Relaxed point defects in Na3BeZn2P3 (Cmcm)

Each is one defect in a periodic cell, named by the atoms that it adds and removes. Nearby atoms may have rearranged, and its site needn't be the most stable one. Unless it was free, the lattice is the bulk crystal's, which may come from another functional.

P in place of one Na atom (Be6Na17P19Zn12, charge -4), loosely relaxed in r2SCAN:
54
Lattice="0 -6.7415 8.675 -5.8411 -3.3707 -8.675 5.8411 -3.3707 -8.675" pbc="T T T"
Na -0.042 -6.682 -13.011
P -0.021 -9.18 -10.773
Zn -1.923 -7.868 -10.783
Zn 1.94 -7.903 -10.821
P 1.845 -5.55 -10.793
Be -0.013 -4.503 -10.788
Zn 3.972 -4.218 -10.777
P -1.846 -5.57 -10.733
Zn -3.921 -4.487 -10.735
Na 1.869 -10.21 -8.64
Na 0.025 -6.757 -8.637
Na 1.766 -3.474 -8.591
Na -1.935 -3.37 -8.648
Na -1.865 -9.886 -8.543
P 1.869 -7.927 -6.672
Be 0.082 -9 -6.457
Zn 1.98 -5.652 -6.466
P 0.003 -4.407 -6.466
P -1.79 -7.943 -6.427
Zn -1.952 -5.633 -6.393
P 0.018 -11.089 -6.288
P -3.984 -4.553 -6.34
P 4.035 -4.601 -6.309
Na -1.935 -10.209 -4.335
Na 1.746 -10.245 -4.291
Na -4.06 -6.835 -4.28
Na 3.988 -6.485 -4.316
Na 2.008 -3.377 -4.342
Na -1.925 -3.264 -4.288
Na 0.167 -6.883 -4.241
P 4.009 -9.005 -3.615
P -4.028 -8.94 -2.173
Zn -1.936 -7.933 -2.184
P -1.821 -5.604 -2.214
Be 0.026 -4.515 -2.195
P 0.019 -2.401 -2.207
P 0.078 -9.128 -2.127
Zn 2.351 -8.1 -2.069
Be 5.495 -8.125 -2.12
P 1.877 -5.616 -2.139
P 4.117 -9.061 -0.656
Na 0.025 -6.755 0.004
Na -1.866 -3.301 0.001
Na 1.874 -3.338 -0.002
Zn 4.008 -9.044 1.708
P -1.803 -7.985 2.02
P 0.027 -4.361 1.998
Zn -3.904 -8.994 2.168
Be 0.033 -9.013 2.163
Zn 1.941 -5.623 2.175
Be 0.039 -2.266 2.179
P 1.878 -7.943 2.251
Zn -1.911 -5.633 2.627
Na 0.261 -7.023 4.312

P in place of one Na atom (Be6Na17P19Zn12, charge +1, atomic moments summing to 0.5 μB), loosely relaxed in r2SCAN:
54
Lattice="0 -6.7415 8.675 -5.8411 -3.3707 -8.675 5.8411 -3.3707 -8.675" pbc="T T T"
Na 0.002 -6.726 -13.013
P -1.873 -5.638 -10.951
Be -0.045 -11.238 -10.878
Zn -1.978 -7.923 -10.937
P -0.013 -9.133 -10.85
Zn 1.938 -7.899 -10.848
P 1.826 -5.585 -10.787
Zn -3.868 -4.493 -10.818
Zn 3.906 -4.539 -10.84
Be -0.065 -4.605 -10.717
Na 1.855 -10.132 -8.659
Na -0.071 -6.859 -8.732
Na -1.871 -10.083 -8.637
P -0.052 -4.327 -6.868
Zn 1.976 -5.606 -6.693
Zn -2.04 -5.595 -6.604
P 4.004 -4.533 -6.576
Be -0.005 -8.984 -6.474
P 1.788 -7.878 -6.5
P -4.048 -4.528 -6.452
P -0.013 -11.091 -6.448
P -1.833 -7.901 -6.439
Na 3.88 -6.736 -4.367
Na -1.962 -3.356 -4.356
Na 1.922 -3.308 -4.389
Na 1.928 -10.173 -4.287
Na -1.985 -10.147 -4.332
Na -3.956 -6.743 -4.338
Na -0.025 -6.737 -4.345
P 1.782 -5.591 -2.275
P -4.059 -8.934 -2.241
P -1.839 -5.602 -2.179
Be -0.036 -4.498 -2.208
P 0.02 -2.393 -2.226
P 3.988 -8.97 -2.141
Zn -2.027 -7.896 -2.082
Zn 1.981 -7.867 -2.025
P -0.016 -9.182 -1.797
Na 1.874 -3.367 -0.055
Na -5.78 -10.111 -0.011
Na 2.171 -10.101 -0.006
Na -0.029 -6.624 0.039
Na -1.863 -3.385 -0.05
P -1.017 -9.94 0.083
Be -0.044 -8.883 1.994
Zn -3.894 -8.982 2.144
P 1.835 -7.881 2.116
P -0.03 -4.354 2.129
Zn 3.891 -8.955 2.155
Zn -1.987 -5.559 2.194
Zn 1.93 -5.58 2.186
Be 0 -2.248 2.169
P -1.874 -7.855 2.33
Na 0.008 -6.768 4.337

P in place of one Na atom (Be6Na17P19Zn12, charge -1, atomic moments summing to 0.5 μB), loosely relaxed in r2SCAN:
54
Lattice="0 -6.7415 8.675 -5.8411 -3.3707 -8.675 5.8411 -3.3707 -8.675" pbc="T T T"
Na 0.009 -6.743 -12.984
Be -0.094 -11.327 -10.78
P 0.007 -9.138 -10.783
Zn -1.916 -7.87 -10.793
Zn 1.97 -7.903 -10.799
P -1.838 -5.577 -10.767
P 1.838 -5.571 -10.775
Zn -3.907 -4.489 -10.76
Be -0.008 -4.516 -10.781
Zn 3.937 -4.513 -10.776
Na 1.848 -10.215 -8.662
Na 0.022 -6.763 -8.618
Na 1.828 -3.49 -8.571
Na -1.95 -3.39 -8.63
Na -1.835 -9.914 -8.537
P 1.857 -7.931 -6.511
Zn 1.967 -5.637 -6.45
P 0.001 -4.401 -6.46
P 0.002 -11.104 -6.384
Be 0.048 -9.007 -6.436
P -1.8 -7.94 -6.426
Zn -1.951 -5.631 -6.426
P -3.987 -4.566 -6.395
P 4.026 -4.587 -6.417
Na 1.808 -10.244 -4.352
Na 4.027 -6.555 -4.393
Na -1.909 -10.15 -4.309
Na -3.99 -6.79 -4.296
Na 0.051 -6.786 -4.286
Na -1.915 -3.361 -4.324
Na 1.965 -3.385 -4.33
P 4.011 -8.974 -3.109
P -3.993 -8.942 -2.219
Zn -1.93 -7.902 -2.15
Be 0.006 -4.522 -2.161
P 0.038 -2.415 -2.224
P 0.052 -9.147 -2.105
Zn 2.036 -7.939 -2.134
P -1.812 -5.597 -2.138
P 1.875 -5.599 -2.124
P 4.242 -9.09 -0.955
Na 0.026 -6.762 0.007
Na -1.873 -3.337 0.029
Na 1.892 -3.328 0.018
Zn -3.93 -9.022 2.14
Zn 3.95 -9.024 2.069
P -1.818 -7.975 2.115
P 0.009 -4.381 2.099
Be 0.034 -9.023 2.161
P 1.869 -7.936 2.163
Zn -1.933 -5.649 2.196
Zn 1.96 -5.616 2.175
Be 0.038 -2.256 2.156
Na 0.19 -6.916 4.25

P in place of one Be atom (Be5Na18P19Zn12, charge +3), loosely relaxed in r2SCAN:
54
Lattice="0 -6.7415 8.675 -5.8411 -3.3707 -8.675 5.8411 -3.3707 -8.675" pbc="T T T"
Na -0.003 -6.835 -12.897
P 1.824 -5.548 -10.864
Be -0.022 -4.478 -10.893
Be -0.025 -11.224 -10.813
Zn -1.952 -7.867 -10.802
Zn 1.957 -7.856 -10.815
P -1.841 -5.57 -10.836
Zn -3.889 -4.495 -10.832
Zn 3.898 -4.506 -10.841
P 0.01 -9.102 -10.745
Na 0.005 -6.632 -8.806
P 0.018 -11.1 -6.512
P 0.004 -8.989 -6.504
P -1.829 -7.929 -6.492
P 1.845 -7.943 -6.507
Zn 1.932 -5.551 -6.509
Zn -1.951 -5.515 -6.503
P 4.028 -4.568 -6.503
P -4.038 -4.54 -6.494
P -0.006 -4.377 -6.513
Na -1.895 -3.361 -4.252
Na 1.911 -3.378 -4.255
Na -2.011 -10.16 -4.22
Na 2.001 -10.153 -4.214
Na -4.02 -6.698 -4.217
Na 4.006 -6.696 -4.231
Na 0.007 -6.629 -4.216
P 0.012 -9.104 -2.276
P -4.019 -8.921 -2.177
P 4.001 -8.944 -2.186
Zn -1.943 -7.873 -2.221
Zn 1.951 -7.864 -2.216
P -1.842 -5.569 -2.158
Be -0.02 -4.479 -2.152
P 0.015 -2.366 -2.167
P 1.826 -5.549 -2.144
Na -1.868 -10.09 -0.097
Na 1.885 -10.104 -0.099
Na -3.828 -6.785 -0.139
Na 0.007 -6.786 -0.097
Na 3.818 -6.793 -0.127
Na -1.85 -3.335 -0.077
Na 1.846 -3.342 -0.082
Na 0 -0.078 -0.089
Zn -3.782 -9.004 2.17
Be 0.054 -9.019 2.173
Zn 3.829 -9.007 2.168
P -1.775 -7.959 2.154
P 1.844 -7.914 2.16
Zn -1.873 -5.702 2.175
Zn 1.856 -5.662 2.178
P -0.027 -4.34 2.185
Be 0.007 -2.248 2.175
Na 0.003 -6.775 4.426

P in place of one Be atom (Be5Na18P19Zn12, charge +2, atomic moments summing to 0.5 μB), loosely relaxed in r2SCAN:
54
Lattice="0 -6.7415 8.675 -5.8411 -3.3707 -8.675 5.8411 -3.3707 -8.675" pbc="T T T"
Na 0 -6.797 -12.946
Be -0.018 -4.481 -10.863
Be -0.019 -11.226 -10.842
P 0.012 -9.108 -10.814
Zn -1.946 -7.871 -10.825
Zn 1.957 -7.863 -10.831
P -1.834 -5.569 -10.847
P 1.825 -5.55 -10.849
Zn -3.885 -4.495 -10.839
Zn 3.898 -4.505 -10.837
Na 0.001 -6.693 -8.773
P -1.863 -7.912 -6.676
P 0.012 -11.131 -6.591
P 1.866 -7.925 -6.613
Zn 1.932 -5.57 -6.5
Zn -1.953 -5.544 -6.492
P 4.024 -4.565 -6.529
P -4.031 -4.533 -6.512
P -0.008 -4.378 -6.481
P -0.014 -8.977 -6.248
Na -3.987 -6.715 -4.271
Na 3.975 -6.711 -4.286
Na -1.892 -3.363 -4.268
Na 1.912 -3.377 -4.27
Na -1.988 -10.145 -4.228
Na 1.981 -10.143 -4.221
Na 0.006 -6.656 -4.231
P 0.015 -9.105 -2.203
P -4.012 -8.921 -2.188
P 4.004 -8.942 -2.183
Zn -1.941 -7.872 -2.19
Zn 1.957 -7.863 -2.186
P -1.837 -5.572 -2.172
P 1.828 -5.552 -2.161
Be -0.018 -4.483 -2.16
P 0.014 -2.368 -2.167
Na -1.881 -10.1 -0.051
Na 1.902 -10.101 -0.051
Na -3.898 -6.768 -0.1
Na 0.002 -6.776 -0.056
Na 3.889 -6.776 -0.094
Na -1.874 -3.344 -0.075
Na 1.868 -3.344 -0.087
Na 0.003 -0.058 -0.081
Zn -3.809 -8.987 2.189
Be 0.048 -9.017 2.208
Zn 3.845 -8.998 2.185
P -1.782 -7.954 2.196
P 1.842 -7.914 2.2
Zn -1.901 -5.683 2.181
Zn 1.88 -5.649 2.182
P -0.028 -4.349 2.16
Be 0.009 -2.248 2.155
Na 0.005 -6.767 4.408

P in place of one Zn atom (Be6Na18P19Zn11, charge +3), loosely relaxed in r2SCAN:
54
Lattice="0 -6.7415 8.675 -5.8411 -3.3707 -8.675 5.8411 -3.3707 -8.675" pbc="T T T"
Na -0.003 -6.768 -12.954
Be -0.027 -11.227 -10.873
P -1.84 -5.574 -10.864
Zn -3.885 -4.495 -10.858
Zn 3.889 -4.499 -10.865
P 0.007 -9.109 -10.846
Zn -1.948 -7.87 -10.85
Zn 1.942 -7.863 -10.818
P 1.82 -5.553 -10.824
Be -0.027 -4.484 -10.839
Na 1.85 -10.167 -8.809
Na -3.861 -6.702 -8.79
Na -0.058 -6.707 -8.768
Na -1.924 -3.439 -8.769
Na -1.888 -10.132 -8.741
P -0.016 -11.125 -6.514
Be 0.025 -9.078 -6.501
P 1.979 -7.962 -6.489
P -1.784 -7.913 -6.504
Zn -1.969 -5.616 -6.506
Zn 1.955 -5.522 -6.495
P -4.02 -4.583 -6.515
P 4.005 -4.559 -6.513
P -0.062 -4.345 -6.498
Na -1.892 -10.108 -4.283
Na 1.91 -3.363 -4.265
Na 1.85 -10.161 -4.203
Na -3.859 -6.701 -4.218
Na -0.074 -6.695 -4.223
Na 3.91 -6.672 -4.208
Na -1.921 -3.449 -4.225
P 0.005 -9.105 -2.156
P -4.019 -8.922 -2.188
P 3.998 -8.944 -2.231
Zn -1.953 -7.878 -2.151
Zn 1.956 -7.865 -2.192
P 1.821 -5.548 -2.182
Be -0.027 -4.48 -2.154
P 0.006 -2.366 -2.183
P -1.848 -5.573 -2.102
Na 1.924 -10.1 -0.077
Na 0.063 -6.78 -0.137
Na -1.933 -3.29 -0.13
Zn -3.97 -9.004 2.166
Be 0.106 -8.97 2.17
Zn 3.9 -8.998 2.177
P 1.869 -7.916 2.157
P -1.833 -7.781 2.165
Zn 2.012 -5.669 2.168
P -1.958 -5.622 2.18
P -0.129 -4.484 2.165
Be -0.063 -2.248 2.167
Na 0.056 -6.781 4.467
Na -0.024 -6.755 8.594

P in place of one Zn atom (Be6Na18P19Zn11, charge +2, atomic moments summing to 0.5 μB), relaxed in r2SCAN:
54
Lattice="0 -6.7415 8.675 -5.8411 -3.3707 -8.675 5.8411 -3.3707 -8.675" pbc="T T T"
Na -0.001 -6.762 -12.973
Zn -1.948 -7.874 -10.855
P -1.84 -5.573 -10.865
Zn -3.886 -4.496 -10.854
Be -0.021 -11.228 -10.841
P 0.009 -9.112 -10.848
Zn 1.947 -7.866 -10.841
P 1.822 -5.554 -10.843
Be -0.023 -4.485 -10.85
Zn 3.891 -4.503 -10.838
Na -0.05 -6.712 -8.768
Na -1.91 -3.421 -8.763
Na -1.897 -10.123 -8.713
P 1.938 -7.946 -6.633
P -0.011 -11.12 -6.486
Be 0.035 -9.059 -6.509
P -1.799 -7.92 -6.508
Zn -1.967 -5.615 -6.515
Zn 1.952 -5.557 -6.496
P -4.019 -4.576 -6.535
P 4.003 -4.565 -6.491
P -0.05 -4.346 -6.507
Na -1.897 -10.11 -4.298
Na -3.897 -6.72 -4.267
Na -0.044 -6.722 -4.266
Na -1.918 -3.406 -4.273
Na 1.913 -3.364 -4.288
Na 1.872 -10.141 -4.216
Na 3.923 -6.702 -4.22
P 0.009 -9.108 -2.166
P -4.015 -8.922 -2.174
P 4.001 -8.943 -2.155
Zn -1.947 -7.874 -2.169
Zn 1.953 -7.865 -2.163
P -1.845 -5.57 -2.162
P 1.822 -5.551 -2.187
Be -0.025 -4.483 -2.174
P 0.007 -2.368 -2.178
Na -3.928 -6.771 -0.098
Na 0.01 -6.739 -0.093
Na 1.959 -3.352 -0.1
Na -1.937 -3.349 -0.094
Na 1.906 -10.097 -0.047
Na -0.001 -0.02 -0.043
P -1.835 -7.826 2.095
P -0.101 -4.456 2.081
Zn -3.943 -8.993 2.164
Be 0.075 -8.96 2.176
Zn 3.9 -8.997 2.189
P 1.862 -7.915 2.184
Zn 1.977 -5.651 2.174
Be -0.051 -2.261 2.163
P -1.966 -5.614 2.42
Na 0.031 -6.774 4.459

Na in place of one P atom (Be6Na19P17Zn12, charge +2), loosely relaxed in r2SCAN:
54
Lattice="0 -6.7415 8.675 -5.8411 -3.3707 -8.675 5.8411 -3.3707 -8.675" pbc="T T T"
Na -0.049 -6.785 -13.008
P 1.824 -5.54 -10.961
Zn 1.953 -7.837 -10.918
P -1.833 -5.562 -10.889
Be -0.017 -4.483 -10.924
Zn 3.882 -4.495 -10.88
Zn -1.937 -7.859 -10.821
Zn -3.87 -4.479 -10.807
Be -0.027 -11.212 -10.733
P 0.021 -9.103 -10.715
Na -0.019 -6.697 -8.728
Na 0.431 -11.258 -7.714
Be -0.144 -8.756 -6.466
P 1.758 -7.967 -6.512
P -1.961 -7.87 -6.458
Zn -2.003 -5.569 -6.486
Zn 1.879 -5.613 -6.491
P -4.147 -4.654 -6.498
P 3.937 -4.542 -6.484
P -0.056 -4.354 -6.522
Zn -3.373 -2.643 -6.406
Na -1.946 -10.131 -4.358
Na 1.899 -10.096 -4.324
Na -3.988 -6.774 -4.25
Na -0.012 -6.706 -4.3
Na 1.942 -3.351 -4.307
Na 3.918 -6.722 -4.236
Na -1.729 -3.393 -4.184
P 0.015 -9.111 -2.25
Zn -1.932 -7.876 -2.203
Zn 1.949 -7.871 -2.183
P -1.817 -5.555 -2.24
P 1.837 -5.549 -2.155
Be 0.008 -4.48 -2.172
P 0.024 -2.363 -2.161
P 4.004 -8.934 -2.061
P -4.022 -8.898 -1.945
Na -1.777 -10.129 -0.15
Na -3.484 -6.422 -0.182
Na -0.099 -0.406 -0.069
Na 1.899 -10.113 -0.036
Na 0.027 -6.728 -0.034
Na 3.636 -6.627 -0.013
Na -1.93 -3.352 -0.026
Na 1.878 -3.407 -0.008
Be 0.03 -8.985 2.186
Zn 3.89 -8.946 2.158
P -1.803 -7.887 2.169
P 1.829 -7.912 2.219
Zn 1.849 -5.619 2.238
P -0.093 -4.382 2.241
Be -0.135 -2.304 2.239
Zn -2.013 -5.585 2.268
Na 0.011 -6.707 4.45

Na in place of one P atom (Be6Na19P17Zn12, charge +4), relaxed in r2SCAN:
54
Lattice="0 -6.7415 8.675 -5.8411 -3.3707 -8.675 5.8411 -3.3707 -8.675" pbc="T T T"
Na -0.021 -6.921 -12.922
P -1.84 -5.577 -10.953
P 1.822 -5.558 -11.022
Be -0.023 -4.501 -11.031
Zn 1.952 -7.858 -10.853
Zn -1.947 -7.872 -10.811
Zn -3.873 -4.491 -10.789
Zn 3.875 -4.505 -10.817
Be -0.023 -11.231 -10.716
P 0.013 -9.124 -10.614
Na 1.755 -3.464 -8.908
Na 0.006 -6.649 -8.836
Na 0.058 -10.916 -7.959
P -1.92 -7.901 -6.551
P 0.007 -4.365 -6.552
Zn 3.427 -2.589 -6.556
P 1.92 -7.958 -6.538
Zn -1.935 -5.555 -6.509
Zn 1.918 -5.624 -6.498
P 4.043 -4.687 -6.454
P -4.078 -4.639 -6.462
Zn -3.389 -2.583 -6.548
Be -0.008 -8.336 -6.405
Na -2.063 -10.097 -4.268
Na 2.034 -10.087 -4.278
Na -3.976 -6.744 -4.163
Na 3.954 -6.748 -4.17
Na 0.007 -6.601 -4.207
Na -1.812 -3.367 -4.189
Na 1.861 -3.393 -4.167
P 0.009 -9.122 -2.389
Zn -1.927 -7.875 -2.228
Zn 1.932 -7.877 -2.203
P -1.826 -5.56 -2.229
P 1.809 -5.548 -2.163
Be -0.02 -4.469 -2.162
P 0.01 -2.359 -2.141
P -4.013 -8.907 -1.906
P 3.994 -8.936 -1.907
Na -1.728 -10.144 -0.221
Na 0.005 -6.724 -0.072
Na 3.403 -6.558 -0.096
Na -3.374 -6.528 -0.136
Na -1.895 -3.39 -0.033
Na 1.884 -3.384 -0.043
Na -0.018 -0.426 -0.049
P -1.743 -7.9 2.146
Be 0.084 -9.015 2.182
P 1.824 -7.822 2.226
Zn -1.896 -5.633 2.297
Zn 1.883 -5.555 2.294
P -0.036 -4.388 2.332
Be 0.005 -2.342 2.255
Na 0.004 -6.719 4.544

Na in place of one P atom (Be6Na19P17Zn12, charge -2), relaxed in r2SCAN:
54
Lattice="0 -6.7415 8.675 -5.8411 -3.3707 -8.675 5.8411 -3.3707 -8.675" pbc="T T T"
Na 0.067 -6.712 -13.008
P 0.04 -9.078 -11.165
Be 0.001 -11.174 -10.889
Zn -1.91 -7.85 -10.873
P 1.858 -5.499 -10.858
Zn -3.845 -4.458 -10.78
Zn 3.934 -4.459 -10.764
Be 0.023 -4.444 -10.837
P -1.79 -5.547 -10.745
Zn 1.971 -7.838 -10.617
Na 0.028 -13.387 -8.601
Na -3.857 -6.701 -8.603
Na -0.179 -8.994 -8.529
Na 3.924 -6.676 -8.506
Na 0.282 -6.2 -8.421
Na 1.986 -3.484 -8.446
Zn 1.857 -7.955 -6.523
P 4.037 -4.518 -6.497
P -3.968 -4.392 -6.513
P 0.028 -10.932 -6.426
P -1.894 -7.827 -6.428
Zn -1.934 -5.469 -6.448
P 0.036 -4.326 -6.411
Be -0.09 -8.758 -6.082
Na 3.886 -6.634 -4.517
Na 0.128 -6.469 -4.456
Na 1.977 -3.527 -4.466
Na -3.856 -6.647 -4.377
Na -1.937 -10.111 -4.272
Na 2.027 -10.05 -4.34
Na -1.873 -3.305 -4.298
Zn 1.96 -7.847 -2.429
Zn -1.869 -7.836 -2.254
P -1.784 -5.533 -2.214
P 0.045 -9.095 -2.108
P -3.977 -8.866 -2.144
P 4.038 -8.896 -2.09
P 1.85 -5.514 -2.124
Be 0.015 -4.435 -2.126
P 0.054 -2.326 -2.097
Na 3.319 -7.034 0.003
Na -3.405 -6.771 0.044
Na 0.007 -6.665 0.048
Na -1.819 -10.037 0.101
Zn -3.845 -8.835 2.237
P -1.739 -7.827 2.231
Zn -1.854 -5.465 2.25
P 0.103 -4.268 2.174
Be 0.075 -2.117 2.185
Be 0.019 -8.992 2.258
Zn 3.979 -8.957 2.258
P 1.867 -7.876 2.297
Zn 1.949 -5.565 2.275
Na 0.003 -6.677 4.381

Na in place of one P atom (Be6Na19P17Zn12, charge -4), relaxed in r2SCAN:
54
Lattice="0 -6.7415 8.675 -5.8411 -3.3707 -8.675 5.8411 -3.3707 -8.675" pbc="T T T"
Na -0.023 -6.758 -12.915
P 0.069 -9.084 -11.04
Be 0.085 -11.216 -10.846
P -1.766 -5.522 -10.765
P 1.879 -5.53 -10.825
Zn 3.933 -4.452 -10.763
Zn -3.842 -4.443 -10.778
Zn 2.07 -7.892 -10.674
Be 0.057 -4.412 -10.75
Zn -1.833 -7.84 -10.315
Na 0.027 -13.393 -8.604
Na 3.833 -6.719 -8.484
Na 0.311 -6.262 -8.433
Na 1.954 -3.435 -8.449
Na 0.388 -9.197 -8.327
P -1.947 -7.812 -7.395
Zn -1.978 -5.522 -6.674
P 3.966 -4.557 -6.473
P -4.024 -4.414 -6.505
P -0.032 -4.29 -6.468
P -0.061 -10.937 -6.283
Zn 1.618 -7.941 -6.192
Be -0.618 -8.383 -5.822
Na -3.867 -6.68 -4.381
Na 0.298 -6.157 -4.434
Na 2.014 -3.471 -4.39
Na -2.066 -10.366 -4.271
Na 3.91 -6.608 -4.347
Na -1.9 -3.349 -4.341
Na 1.849 -10.05 -4.215
Zn -1.536 -7.931 -3.186
Zn 1.995 -7.841 -2.374
P -1.693 -5.565 -2.319
P -3.898 -8.876 -2.222
P 4.087 -8.901 -2.058
P 1.893 -5.479 -2.131
Be 0.042 -4.423 -2.125
P 0.052 -2.31 -2.086
P 0.114 -9.078 -1.846
Na -2.962 -7.032 -0.319
Na 0.063 -6.718 -0.058
Na -1.847 -10.01 0.026
Na 3.558 -6.987 0.004
Na 1.734 -3.236 0.017
Zn 1.944 -5.501 2.009
Zn 3.944 -8.998 2.238
Be -0.046 -8.945 2.241
P 0.002 -4.295 2.209
Be 0.007 -2.142 2.206
Zn -3.938 -8.824 2.266
P -1.817 -7.818 2.263
P 1.847 -7.845 2.277
Zn -2.064 -5.45 2.328
Na 0.008 -6.583 4.335

Na in place of one P atom (Be6Na19P17Zn12, charge +1, atomic moments summing to 0.4 μB), relaxed in r2SCAN:
54
Lattice="0 -6.7415 8.675 -5.8411 -3.3707 -8.675 5.8411 -3.3707 -8.675" pbc="T T T"
Na -0.072 -6.752 -12.993
Zn 1.953 -7.838 -10.906
P -1.844 -5.562 -10.852
P 1.817 -5.545 -10.86
Be -0.031 -4.482 -10.859
Zn 3.876 -4.508 -10.887
Be -0.041 -11.216 -10.797
Zn -1.941 -7.862 -10.827
Zn -3.877 -4.477 -10.821
P 0.018 -9.11 -10.739
Na -0.011 -6.698 -8.707
Na 1.883 -3.378 -8.69
Na 0.394 -11.258 -7.897
Be -0.095 -8.784 -6.531
P 1.816 -7.979 -6.517
P -1.915 -7.897 -6.477
Zn -1.983 -5.586 -6.496
Zn 1.935 -5.619 -6.5
P -4.05 -4.569 -6.499
P 4.006 -4.551 -6.474
P -0.018 -4.382 -6.51
Na -1.898 -10.163 -4.388
Na 1.866 -10.099 -4.315
Na -3.966 -6.745 -4.297
Na -0.005 -6.714 -4.34
Na 3.93 -6.729 -4.28
Na -1.771 -3.407 -4.288
Na 1.958 -3.353 -4.349
P 0 -9.115 -2.199
Zn -1.944 -7.884 -2.204
Zn 1.94 -7.878 -2.191
P -1.819 -5.562 -2.249
P 1.832 -5.555 -2.172
Be 0.002 -4.483 -2.191
P 0.019 -2.37 -2.185
P 3.997 -8.944 -2.111
P -4.038 -8.897 -1.985
Na -3.447 -6.416 -0.132
Na -1.964 -10.068 0.047
Na 0.024 -6.761 0.001
Na 3.631 -6.629 -0.025
Na -1.899 -3.362 0.003
Na 1.899 -3.388 0.011
Na -0.075 -0.436 -0.049
Zn 3.923 -8.938 2.047
Be 0.024 -8.996 2.189
P -1.823 -7.954 2.226
P 1.837 -7.922 2.188
Zn 1.879 -5.631 2.225
P -0.054 -4.38 2.214
Be -0.011 -2.282 2.243
Zn -1.946 -5.656 2.283
Zn -3.808 -9.076 2.613
Na 0.003 -6.755 4.403

Na in place of one P atom (Be6Na19P17Zn12, charge -1, atomic moments summing to 0.3 μB), relaxed in r2SCAN:
54
Lattice="0 -6.7415 8.675 -5.8411 -3.3707 -8.675 5.8411 -3.3707 -8.675" pbc="T T T"
Na 0.045 -6.718 -13.021
P 0.055 -9.085 -11.087
Be 0.02 -11.187 -10.882
Zn -1.903 -7.846 -10.855
Be 0.024 -4.447 -10.857
Zn 1.999 -7.834 -10.767
P -1.782 -5.544 -10.752
P 1.869 -5.509 -10.821
Zn -3.846 -4.47 -10.784
Zn 3.945 -4.46 -10.774
Na 0.025 -13.413 -8.608
Na -3.861 -6.687 -8.603
Na 3.919 -6.638 -8.533
Na -0.156 -8.876 -8.444
Na 0.25 -6.115 -8.444
Na 1.987 -3.473 -8.438
P 4.024 -4.524 -6.48
P -3.98 -4.397 -6.498
P 0.022 -10.929 -6.434
Zn 1.845 -7.955 -6.42
P -1.895 -7.816 -6.38
Zn -1.939 -5.455 -6.428
P 0.032 -4.315 -6.395
Be -0.132 -8.795 -5.965
Na 3.942 -6.648 -4.483
Na 1.978 -3.525 -4.456
Na -3.882 -6.665 -4.39
Na 0.113 -6.432 -4.414
Na -2.011 -10.152 -4.27
Na 2.035 -10.084 -4.301
Na -1.843 -3.293 -4.316
Zn -1.875 -7.836 -2.284
Zn 1.962 -7.846 -2.319
P 0.043 -9.095 -2.179
P -3.969 -8.883 -2.169
P -1.776 -5.533 -2.194
P 4.041 -8.896 -2.134
P 1.864 -5.523 -2.107
Be 0.025 -4.434 -2.109
P 0.055 -2.329 -2.095
Na 3.43 -7.02 0.027
Na -3.451 -6.838 -0.011
Na 0.035 -6.706 0.026
Na -1.824 -10.033 0.091
Zn -1.845 -5.48 2.108
P 0.089 -4.264 2.145
Be 0.016 -8.983 2.246
Zn -3.856 -8.842 2.23
P -1.755 -7.825 2.208
Zn 1.944 -5.562 2.24
Be 0.061 -2.116 2.174
Zn 3.965 -8.967 2.259
P 1.866 -7.873 2.261
Na 0.007 -6.68 4.348

Be in place of one P atom (Be7Na18P17Zn12, charge +3), relaxed in r2SCAN:
54
Lattice="0 -6.7415 8.675 -5.8411 -3.3707 -8.675 5.8411 -3.3707 -8.675" pbc="T T T"
Na -0.001 -6.916 -12.938
P 1.822 -5.557 -10.962
Be -0.015 -4.5 -10.964
Zn 1.962 -7.874 -10.859
P -1.84 -5.577 -10.934
Zn -3.881 -4.514 -10.852
Zn 3.895 -4.521 -10.852
Be -0.012 -11.242 -10.773
P 0.007 -9.116 -10.76
Zn -1.951 -7.885 -10.832
Na -0.005 -6.689 -8.77
Be 0.03 -11.291 -6.483
Be -0.04 -8.709 -6.506
P 1.88 -7.958 -6.515
P -1.886 -7.885 -6.516
Zn -1.954 -5.555 -6.524
Zn 1.906 -5.591 -6.51
P -4.071 -4.567 -6.52
P 4.042 -4.614 -6.505
P -0.009 -4.365 -6.546
Na -2.048 -10.062 -4.297
Na 2.051 -10.046 -4.278
Na -3.959 -6.763 -4.273
Na 3.965 -6.764 -4.268
Na -0.013 -6.699 -4.286
Na -1.847 -3.381 -4.27
Na 1.872 -3.382 -4.273
P 0.008 -9.114 -2.289
Zn -1.938 -7.881 -2.197
Zn 1.953 -7.871 -2.185
P -1.841 -5.573 -2.164
P 1.822 -5.558 -2.156
Be -0.012 -4.498 -2.158
P 0.007 -2.374 -2.161
P -4.015 -8.93 -2.118
P 3.999 -8.948 -2.106
Na -1.84 -10.116 -0.119
Na 1.849 -10.134 -0.12
Na -3.792 -6.683 -0.082
Na 0.003 -6.74 -0.053
Na 3.793 -6.696 -0.053
Na 0.005 -0.169 -0.084
Na -1.892 -3.392 -0.042
Na 1.895 -3.397 -0.044
P -1.794 -7.926 2.15
Zn -3.689 -9.099 2.186
Zn 3.744 -9.1 2.161
Be 0.051 -8.995 2.155
P 1.856 -7.89 2.162
Zn -1.911 -5.628 2.167
Zn 1.914 -5.599 2.173
P -0.017 -4.383 2.198
Be 0.008 -2.304 2.173
Na 0.002 -6.728 4.404
